Relaxed structures from a DFT study of these cases:
- the added Ru atom (originally bonded to 3 Ru) carrying 1 CO on Ru(0001) with an adatom
- the reaction Ru(CO)* + CO(g) → Ru(CO)2* at the added Ru atom (originally bonded to 3 Ru) on Ru(0001) with an adatom
- the reaction Ru(CO)2* → Ru(CO)2(g) at the added Ru atom (originally bonded to 3 Ru) on Ru(0001) with an adatom
- the reaction Ru* + 2 CO(g) → Ru(CO)2(g) at the added Ru atom (originally bonded to 3 Ru) on Ru(0001) with an adatom
- the etch reaction Ru(s) + 2 CO(g) → Ru(CO)2(g) of bulk Ru (P63/mmc)
- the added Ru atom (originally bonded to 3 Ru) carrying 2 CO on Ru(0001) with an adatom

They can include metastable forms and reference structures, such as a clean host or a free molecule. Learned potentials proposed many of the starting structures, and made any amorphous part.

A slab (2 C, 2 O and 76 Ru atoms), relaxed in r2SCAN+rVV10 with the first 25 atoms held:
80
Lattice="13.485 0 0 6.7425 11.6784 0 0 0 25" pbc="T T F"
Ru 0 0 6
Ru 2.697 0 6
Ru 5.394 0 6
Ru 8.091 0 6
Ru 10.788 0 6
Ru 1.349 2.336 6
Ru 4.045 2.336 6
Ru 6.742 2.336 6
Ru 9.44 2.336 6
Ru 12.137 2.336 6
Ru 2.697 4.671 6
Ru 5.394 4.671 6
Ru 8.091 4.671 6
Ru 10.788 4.671 6
Ru 13.485 4.671 6
Ru 4.045 7.007 6
Ru 6.742 7.007 6
Ru 9.44 7.007 6
Ru 12.137 7.007 6
Ru 14.834 7.007 6
Ru 5.394 9.343 6
Ru 8.091 9.343 6
Ru 10.788 9.343 6
Ru 13.485 9.343 6
Ru 16.182 9.343 6
Ru 10.788 1.561 8.043
Ru 9.445 3.895 8.047
Ru 12.131 3.895 8.048
Ru 8.079 6.224 8.037
Ru 10.788 6.247 8.037
Ru 13.497 6.224 8.036
Ru 6.739 8.566 8.048
Ru 14.837 8.566 8.048
Ru 17.53 8.564 8.049
Ru 2.699 1.556 8.053
Ru 5.392 1.556 8.053
Ru 8.093 1.557 8.06
Ru 13.483 1.557 8.06
Ru 4.045 3.895 8.05
Ru 6.743 3.893 8.061
Ru 14.833 3.893 8.061
Ru 5.394 6.233 8.052
Ru 16.182 6.233 8.052
Ru 9.428 8.569 8.053
Ru 12.148 8.569 8.053
Ru 8.089 10.904 8.052
Ru 10.788 10.897 8.065
Ru 13.487 10.904 8.052
Ru 16.182 10.899 8.052
Ru 18.879 10.9 8.052
Ru 2.691 0.005 10.107
Ru 5.4 0.005 10.107
Ru 8.096 0.003 10.107
Ru 13.48 0.003 10.107
Ru 1.352 2.333 10.105
Ru 4.045 2.339 10.104
Ru 6.739 2.333 10.105
Ru 9.423 2.312 10.103
Ru 12.153 2.312 10.103
Ru 5.397 4.679 10.104
Ru 8.06 4.66 10.106
Ru 13.516 4.66 10.106
Ru 16.179 4.679 10.104
Ru 4.045 7.009 10.104
Ru 6.753 7.006 10.099
Ru 14.824 7.006 10.099
Ru 9.356 7.066 10.127
Ru 12.22 7.066 10.127
Ru 10.788 9.334 10.12
Ru 16.188 9.344 10.1
Ru 18.873 9.345 10.1
Ru 8.079 9.353 10.102
Ru 13.497 9.354 10.102
Ru 17.53 11.671 10.099
Ru 10.788 4.599 10.24
C 10.777 4.468 12.134
Ru 10.79 6.716 12.057
C 10.793 8.367 12.93
O 10.77 4.203 13.276
O 10.793 9.362 13.512

A slab (2 C, 2 O and 76 Ru atoms), relaxed in r2SCAN+rVV10 with the first 25 atoms held:
80
Lattice="13.485 0 0 6.7425 11.6784 0 0 0 25" pbc="T T F"
Ru 0 0 6
Ru 2.697 0 6
Ru 5.394 0 6
Ru 8.091 0 6
Ru 10.788 0 6
Ru 1.349 2.336 6
Ru 4.045 2.336 6
Ru 6.742 2.336 6
Ru 9.44 2.336 6
Ru 12.137 2.336 6
Ru 2.697 4.671 6
Ru 5.394 4.671 6
Ru 8.091 4.671 6
Ru 10.788 4.671 6
Ru 13.485 4.671 6
Ru 4.045 7.007 6
Ru 6.742 7.007 6
Ru 9.44 7.007 6
Ru 12.137 7.007 6
Ru 14.834 7.007 6
Ru 5.394 9.343 6
Ru 8.091 9.343 6
Ru 10.788 9.343 6
Ru 13.485 9.343 6
Ru 16.182 9.343 6
Ru 10.788 1.559 8.05
Ru 8.077 6.225 8.032
Ru 13.499 6.225 8.032
Ru 6.738 8.566 8.049
Ru 9.432 8.573 8.049
Ru 12.144 8.572 8.049
Ru 14.838 8.566 8.049
Ru 2.699 1.555 8.054
Ru 5.392 1.555 8.054
Ru 8.092 1.557 8.053
Ru 13.484 1.557 8.053
Ru 4.046 3.891 8.053
Ru 6.741 3.89 8.059
Ru 9.443 3.892 8.054
Ru 12.134 3.892 8.055
Ru 14.835 3.89 8.058
Ru 5.391 6.229 8.053
Ru 10.788 6.23 8.056
Ru 16.185 6.229 8.052
Ru 17.531 8.566 8.051
Ru 8.088 10.902 8.052
Ru 10.788 10.89 8.058
Ru 13.488 10.902 8.052
Ru 16.183 10.901 8.051
Ru 18.878 10.901 8.051
Ru 8.094 0.004 10.105
Ru 13.483 0.003 10.105
Ru 1.35 2.329 10.105
Ru 4.046 2.332 10.106
Ru 6.741 2.329 10.105
Ru 9.44 2.346 10.103
Ru 12.136 2.347 10.103
Ru 10.789 4.625 10.136
Ru 2.703 4.673 10.105
Ru 5.387 4.673 10.106
Ru 8.076 4.67 10.104
Ru 13.499 4.67 10.104
Ru 4.046 7.008 10.105
Ru 6.736 7.006 10.1
Ru 9.335 7.038 10.109
Ru 12.243 7.04 10.109
Ru 14.839 7.006 10.1
Ru 10.789 9.323 10.14
Ru 16.187 9.347 10.102
Ru 18.874 9.347 10.102
Ru 8.08 9.354 10.102
Ru 13.496 9.354 10.103
Ru 9.441 11.671 10.106
Ru 12.135 11.67 10.106
Ru 17.531 11.676 10.1
Ru 10.781 6.705 12.052
C 10.745 5.103 13.032
C 10.726 7.906 13.516
O 10.722 4.148 13.673
O 10.686 8.634 14.401

A molecule (2 C, 2 O and 1 Ru atoms, net moment 2 μB), relaxed in r2SCAN+rVV10:
5
pbc="F F F"
Ru 0.011 -0.009 0.013
C -1.514 -1.032 0.64
O -2.42 -1.63 1.002
C 1.519 1.027 -0.633
O 2.403 1.644 -1.021

A molecule (2 C, 2 O and 1 Ru atoms), relaxed in r2SCAN+rVV10:
5
pbc="F F F"
Ru 0.019 -0.013 0.029
C 1.557 0.97 -0.603
O 2.459 1.56 -0.991
C -1.548 -0.976 0.615
O -2.487 -1.541 0.95
